Relaxed surfaces of YTlS4 (I4/mcm)

Miller indices refer to the conventional cell with roughly a = 5.9 Å, c = 15.9 Å. A slab's termination, or an adsorbate's site, needn't be the most stable one. Unless it was free, the lattice is the bulk crystal's, which may come from another functional.

A (001) slab (16 S, 4 Tl and 4 Y atoms), relaxed in r2SCAN+rVV10:
24
Lattice="5.8907 0 0 0 5.8907 0 0 0 31.2434" pbc="T T F"
Tl 0 0 7.979
S 3.728 0.697 10.006
S 0.697 2.163 10.006
S 5.194 3.728 10.006
S 2.163 5.194 10.006
Y 2.945 2.945 11.533
Y 0 0 11.727
S 2.249 0.784 13.257
S 5.107 2.249 13.257
S 0.784 3.641 13.257
S 3.641 5.107 13.257
Tl 2.945 2.945 15.583
Tl 0 0 15.66
S 2.162 0.696 17.986
S 5.195 2.162 17.986
S 0.696 3.729 17.986
S 3.729 5.195 17.986
Y 2.945 2.945 19.517
Y 0 0 19.711
S 3.642 0.782 21.237
S 0.782 2.248 21.237
S 5.108 3.642 21.237
S 2.248 5.108 21.237
Tl 2.945 2.945 23.264

A (001) slab (16 S, 4 Tl and 4 Y atoms), relaxed in r2SCAN+rVV10 with the first 8 atoms held:
24
Lattice="5.8907 0 0 0 5.8907 0 0 0 28.8836" pbc="T T F"
Tl 0 0 13.262
Tl 2.945 2.945 13.262
S 3.686 0.74 15.622
S 0.74 2.205 15.622
S 5.15 3.686 15.622
S 2.205 5.15 15.622
Y 0 0 17.248
Y 2.945 2.945 17.248
S 2.214 0.731 7.844
S 5.159 2.214 7.844
S 0.731 3.677 7.844
S 3.677 5.159 7.844
Y 0 0 9.351
Y 2.945 2.945 9.351
S 3.683 0.737 11.105
S 0.737 2.208 11.105
S 5.153 3.683 11.105
S 2.208 5.153 11.105
S 2.202 0.743 18.96
S 5.148 2.202 18.96
S 0.743 3.688 18.96
S 3.688 5.148 18.96
Tl 0 0 21.088
Tl 2.945 2.945 21.088

A (001) slab (16 S, 4 Tl and 4 Y atoms), relaxed in r2SCAN+rVV10 with the first 8 atoms held:
24
Lattice="5.8907 0 0 0 5.8907 0 0 0 28.8836" pbc="T T F"
Tl 0 0 13.262
Tl 2.945 2.945 13.262
S 3.686 0.74 15.622
S 0.74 2.205 15.622
S 5.15 3.686 15.622
S 2.205 5.15 15.622
Y 0 0 17.248
Y 2.945 2.945 17.248
S 2.214 0.731 7.811
S 5.159 2.214 7.811
S 0.731 3.677 7.811
S 3.677 5.159 7.811
Y 0 0 9.341
Y 2.945 2.945 9.341
S 3.682 0.737 11.08
S 0.737 2.208 11.08
S 5.154 3.682 11.08
S 2.208 5.154 11.08
S 2.171 0.774 18.96
S 5.116 2.171 18.96
S 0.774 3.72 18.96
S 3.72 5.116 18.96
Tl 0 0 20.91
Tl 2.945 2.945 20.91
